Relaxed crystal structures

PaNi4As2 (P42/mnm), relaxed in r2SCAN:
{"group": "P4_2/mnm", "cell": {"a": 7.177, "c": 3.814}, "sites": [["Pa", "2a", 0, 0, 0], ["Ni", "8i", 0.1523, 0.5932, 0], ["As", "4f", 0.2826, 0.2826, 0]]}

Ni4Ru2Rh (I4/mmm), relaxed in r2SCAN:
{"group": "I4/mmm", "cell": {"a": 2.588, "c": 24.897}, "sites": [["Rh", "2a", 0, 0, 0], ["Ni", "4e", 0, 0, 0.4267], ["Ru", "4e", 0, 0, 0.1445], ["Ni", "4e", 0, 0, 0.2839]]}

Ta2CoNi4 (C2/m), relaxed in r2SCAN:
{"group": "C2/m", "cell": {"a": 8.332, "b": 3.46, "c": 6.076, "beta": 96.34}, "sites": [["Co", "2a", 0, 0, 0], ["Ni", "4i", 0.7076, 0, 0.1334], ["Ta", "4i", 0.4182, 0, 0.2736], ["Ni", "4i", 0.1394, 0, 0.4244]]}

Ta2Ni4Pt (C2/m), relaxed in r2SCAN:
{"group": "C2/m", "cell": {"a": 8.382, "b": 3.644, "c": 6.06, "beta": 97.15}, "sites": [["Pt", "2a", 0, 0, 0], ["Ni", "4i", 0.7118, 0, 0.1475], ["Ta", "4i", 0.4131, 0, 0.2794], ["Ni", "4i", 0.1394, 0, 0.4314]]}

Ta2Ni4Al (R-3m), relaxed in r2SCAN:
{"group": "R-3m", "cell": {"a": 4.195, "c": 17.924}, "sites": [["Al", "3a", 0, 0, 0], ["Ni", "6c", 0, 0, 0.1385], ["Ni", "6c", 0, 0, 0.2803], ["Ta", "6c", 0, 0, 0.424]]}

Hf2Ni4Cu (C2/m), relaxed in r2SCAN:
{"group": "C2/m", "cell": {"a": 8.431, "b": 3.631, "c": 6.173, "beta": 97.91}, "sites": [["Cu", "2a", 0, 0, 0], ["Ni", "4i", 0.7044, 0, 0.1387], ["Hf", "4i", 0.413, 0, 0.2764], ["Ni", "4i", 0.1375, 0, 0.4211]]}

W2CoNi4 (C2/m), relaxed in r2SCAN:
{"group": "C2/m", "cell": {"a": 8.133, "b": 3.605, "c": 5.705, "beta": 96.77}, "sites": [["Co", "2a", 0, 0, 0], ["Ni", "4i", 0.7139, 0, 0.1437], ["W", "4i", 0.4242, 0, 0.2744], ["Ni", "4i", 0.1424, 0, 0.4257]]}

Ta2Ni4Ir (C2/m), relaxed in r2SCAN:
{"group": "C2/m", "cell": {"a": 8.449, "b": 3.638, "c": 5.952, "beta": 96.46}, "sites": [["Ir", "2a", 0, 0, 0], ["Ni", "4i", 0.7125, 0, 0.1443], ["Ta", "4i", 0.4159, 0, 0.2751], ["Ni", "4i", 0.1398, 0, 0.4265]]}

Ni4Be2Si (I4/mmm), relaxed in r2SCAN:
{"group": "I4/mmm", "cell": {"a": 2.582, "c": 20.056}, "sites": [["Si", "2a", 0, 0, 0], ["Ni", "4e", 0, 0, 0.425], ["Be", "4e", 0, 0, 0.1461], ["Ni", "4e", 0, 0, 0.2918]]}

Ta2CoNi4 (C2/m), relaxed in PBEsol:
{"group": "C2/m", "cell": {"a": 8.341, "b": 3.506, "c": 5.854, "beta": 95.49}, "sites": [["Co", "2a", 0, 0, 0], ["Ni", "4i", 0.7114, 0, 0.1375], ["Ta", "4i", 0.4222, 0, 0.2678], ["Ni", "4i", 0.14, 0, 0.423]]}

Ta2FeNi4 (C2/m), relaxed in r2SCAN:
{"group": "C2/m", "cell": {"a": 8.373, "b": 3.485, "c": 6.048, "beta": 96.54}, "sites": [["Fe", "2a", 0, 0, 0], ["Ni", "4i", 0.7065, 0, 0.1345], ["Ta", "4i", 0.4181, 0, 0.2739], ["Ni", "4i", 0.1404, 0, 0.4261]]}

V2CoNi4 (C2/m), relaxed in r2SCAN:
{"group": "C2/m", "cell": {"a": 8.046, "b": 3.4, "c": 5.7, "beta": 96.87}, "sites": [["Co", "2a", 0, 0, 0], ["Ni", "4i", 0.7116, 0, 0.1374], ["V", "4i", 0.4203, 0, 0.2766], ["Ni", "4i", 0.1394, 0, 0.4281]]}
